Relaxed structures: Fe5O8

Films of Fe5O8 with (100) faces were cut to different thicknesses. Each has the bulk's composition, and bare surfaces. The in-plane lattice was held at the bulk's, and all atoms relaxed.

Fe5O8 (C2/m), spin-polarized, relaxed in PBEsol:
{"group": "C2/m", "cell": {"a": 10.055, "b": 5.5, "c": 4.678, "beta": 108.68}, "sites": [["Fe", "2a", 0, 0, 0], ["Fe", "4h", 0, 0.2611, 0.5], ["Fe", "4i", 0.2277, 0.5, 0.1649], ["O", "4i", 0.1068, 0, 0.4168], ["O", "4i", 0.1068, 0.5, 0.4054], ["O", "8j", 0.1179, 0.2332, 0.9033]]}

The (100) surface of Fe5O8 (C2/m), 4.8 Å film, spin-polarized, relaxed in PBEsol (doubtful):
13
Lattice="5.4996 0 0 0 4.6775 0 0 0 17.3379" pbc="T T F"
Fe 0 3.059 7.332
O 0 1.322 7.542
O 1.508 3.908 7.572
O 3.992 3.908 7.572
O 2.75 1.514 7.681
Fe 1.382 0.728 8.669
Fe 4.118 0.728 8.669
Fe 2.75 3.067 8.669
O 2.75 4.621 9.656
O 0 0.135 9.796
O 1.508 2.226 9.766
O 3.992 2.226 9.766
Fe 0 3.075 10.006

The (100) surface of Fe5O8 (C2/m), 9.5 Å film, spin-polarized, relaxed in r2SCAN:
26
Lattice="5.5316 0 0 0 4.8804 0 0 0 22.1007" pbc="T T F"
Fe 0 3.177 7.066
O 1.471 4.107 7.484
O 4.061 4.107 7.484
O 0 1.44 7.556
O 2.766 1.484 7.728
Fe 1.339 0.705 8.642
Fe 4.193 0.705 8.642
Fe 2.766 3.211 8.672
O 0 4.735 9.622
O 2.766 0.014 9.742
O 1.402 2.198 9.818
O 4.129 2.198 9.818
Fe 0 3.208 10.852
Fe 2.766 1.512 11.249
O 1.364 2.522 12.282
O 4.168 2.522 12.282
O 0 4.706 12.359
O 2.766 4.865 12.478
Fe 0 1.509 13.428
Fe 1.427 4.015 13.459
Fe 4.104 4.015 13.459
O 0 3.236 14.373
O 2.766 3.28 14.544
O 1.295 0.613 14.617
O 4.237 0.613 14.617
Fe 2.766 1.543 15.035

The (100) surface of Fe5O8 (C2/m), 9.5 Å film, spin-polarized, relaxed in PBEsol:
26
Lattice="5.4996 0 0 0 4.6775 0 0 0 22.1007" pbc="T T F"
Fe 0 3.026 7.098
O 0 1.287 7.523
O 1.508 3.869 7.551
O 3.992 3.869 7.551
O 2.75 1.507 7.726
Fe 1.351 0.668 8.653
Fe 4.149 0.668 8.653
Fe 2.75 3.075 8.679
O 0 4.577 9.657
O 2.75 4.675 9.739
O 1.451 2.209 9.777
O 4.049 2.209 9.777
Fe 0 3.078 10.839
Fe 2.75 1.446 11.261
O 1.299 2.315 12.324
O 4.201 2.315 12.324
O 0 4.527 12.362
O 2.75 4.624 12.444
Fe 0 1.449 13.421
Fe 1.399 3.856 13.448
Fe 4.101 3.856 13.448
O 0 3.017 14.375
O 1.242 0.655 14.55
O 4.258 0.655 14.55
O 2.75 3.237 14.578
Fe 2.75 1.498 15.002

The (100) surface of Fe5O8 (C2/m), 14.3 Å film, spin-polarized, relaxed in r2SCAN:
39
Lattice="5.5316 0 0 0 4.8804 0 0 0 26.8635" pbc="T T F"
Fe 0 3.141 7.048
O 0 1.405 7.545
O 1.469 4.068 7.474
O 4.062 4.068 7.474
O 2.766 1.449 7.71
Fe 1.34 0.671 8.628
Fe 4.192 0.671 8.628
Fe 2.766 3.172 8.66
O 0 4.708 9.622
O 2.766 4.862 9.72
O 1.404 2.167 9.8
O 4.128 2.167 9.8
Fe 0 3.169 10.821
Fe 2.766 1.47 11.251
O 1.343 2.477 12.261
O 4.189 2.477 12.261
O 0 4.679 12.404
O 2.766 4.809 12.432
Fe 0 1.52 13.432
Fe 1.459 3.96 13.432
Fe 4.073 3.96 13.432
O 2.766 3.112 14.432
O 0 3.241 14.46
O 1.343 0.563 14.603
O 4.189 0.563 14.603
Fe 2.766 1.57 15.613
Fe 0 4.751 16.042
O 1.404 0.873 17.063
O 4.128 0.873 17.063
O 2.766 3.058 17.143
O 0 3.212 17.242
Fe 1.34 2.368 18.236
Fe 4.192 2.368 18.236
Fe 2.766 4.748 18.204
O 2.766 1.591 19.154
O 0 1.635 19.319
O 1.469 3.852 19.39
O 4.062 3.852 19.39
Fe 0 4.78 19.816

The (100) surface of Fe5O8 (C2/m), 14.3 Å film, spin-polarized, relaxed in PBEsol:
39
Lattice="5.4996 0 0 0 4.6775 0 0 0 26.8635" pbc="T T F"
Fe 0 3.02 7.09
O 0 1.282 7.519
O 1.505 3.864 7.554
O 3.995 3.864 7.554
O 2.75 1.501 7.722
Fe 1.35 0.666 8.652
Fe 4.15 0.666 8.652
Fe 2.75 3.07 8.678
O 0 4.581 9.667
O 2.75 4.672 9.735
O 1.45 2.208 9.77
O 4.05 2.208 9.77
Fe 0 3.076 10.833
Fe 2.75 1.418 11.259
O 1.281 2.291 12.302
O 4.219 2.291 12.302
O 0 4.531 12.416
O 2.75 4.588 12.424
Fe 0 1.457 13.432
Fe 1.435 3.795 13.432
Fe 4.064 3.795 13.432
O 2.75 3.003 14.439
O 0 3.06 14.448
O 1.281 0.623 14.561
O 4.219 0.623 14.561
Fe 2.75 1.495 15.604
Fe 0 4.515 16.03
O 1.45 0.706 17.094
O 4.05 0.706 17.094
O 2.75 2.919 17.128
O 0 3.01 17.196
Fe 1.35 2.248 18.211
Fe 4.15 2.248 18.211
Fe 2.75 4.521 18.186
O 2.75 1.413 19.141
O 0 1.631 19.344
O 1.505 3.727 19.31
O 3.995 3.727 19.31
Fe 0 4.571 19.774
